Relaxed crystal structures

Fe6Ga3As (P-6m2), relaxed in r2SCAN:
{"group": "P-6m2", "cell": {"a": 4.08, "c": 9.804}, "sites": [["As", "1c", "1/3", "2/3", 0], ["Ga", "1d", "1/3", "2/3", 0.5], ["Ga", "2i", "2/3", "1/3", 0.27], ["Fe", "2h", "1/3", "2/3", 0.2486], ["Fe", "2g", 0, 0, 0.1271], ["Fe", "2g", 0, 0, 0.3669]]}

Fe3Ir3Ga2 (P4/mmm), relaxed in r2SCAN:
{"group": "P4/mmm", "cell": {"a": 2.973, "c": 11.991}, "sites": [["Ir", "1a", 0, 0, 0], ["Ga", "2h", 0.5, 0.5, 0.1305], ["Ir", "2g", 0, 0, 0.2564], ["Fe", "2h", 0.5, 0.5, 0.3846], ["Fe", "1b", 0, 0, 0.5]]}

Fe3Ir3Ga2 (R-3m), relaxed in r2SCAN:
{"group": "R-3m", "cell": {"a": 4.185, "c": 21.036}, "sites": [["Fe", "3a", 0, 0, 0], ["Ga", "6c", 0, 0, 0.122], ["Ir", "6c", 0, 0, 0.251], ["Fe", "6c", 0, 0, 0.3726], ["Ir", "3b", 0, 0, 0.5]]}

Fe2PtGa (P4/mmm), relaxed in r2SCAN:
{"group": "P4/mmm", "cell": {"a": 3.69, "c": 3.943}, "sites": [["Ga", "1a", 0, 0, 0], ["Pt", "1c", 0.5, 0.5, 0], ["Fe", "2e", 0, 0.5, 0.5]]}

Fe3Ir3Ga2 (P-4m2), relaxed in r2SCAN:
{"group": "P-4m2", "cell": {"a": 4.222, "c": 5.955}, "sites": [["Fe", "1a", 0, 0, 0], ["Ir", "1b", 0.5, 0.5, 0], ["Ir", "1c", 0.5, 0.5, 0.5], ["Ir", "1d", 0, 0, 0.5], ["Fe", "2g", 0, 0.5, 0.2369], ["Ga", "2g", 0, 0.5, 0.7512]]}

Fe3Os3Ga2 (P-4m2), relaxed in r2SCAN:
{"group": "P-4m2", "cell": {"a": 4.214, "c": 5.942}, "sites": [["Fe", "1a", 0, 0, 0], ["Os", "1b", 0.5, 0.5, 0], ["Os", "1c", 0.5, 0.5, 0.5], ["Os", "1d", 0, 0, 0.5], ["Fe", "2g", 0, 0.5, 0.2447], ["Ga", "2g", 0, 0.5, 0.7518]]}

Fe3Ir3Ga2 (P4/nmm), relaxed in r2SCAN:
{"group": "P4/nmm", "origin": 1, "cell": {"a": 4.202, "c": 11.98}, "sites": [["Fe", "2a", 0, 0, 0], ["Ir", "4f", 0, 0, 0.2448], ["Ir", "2b", 0, 0, 0.5], ["Fe", "2c", 0, 0.5, 0.1105], ["Ga", "2c", 0, 0.5, 0.3706], ["Fe", "2c", 0, 0.5, 0.6288], ["Ga", "2c", 0, 0.5, 0.8836]]}

Fe3Ir3Ga2 (I-42d), relaxed in r2SCAN:
{"group": "I-42d", "cell": {"a": 5.949, "c": 11.967}, "sites": [["Fe", "4a", 0, 0, 0], ["Ir", "4b", 0, 0, 0.5], ["Ir", "8c", 0, 0, 0.2522], ["Fe", "8d", 0.2357, 0.25, 0.125], ["Ga", "8d", 0.7572, 0.25, 0.125]]}
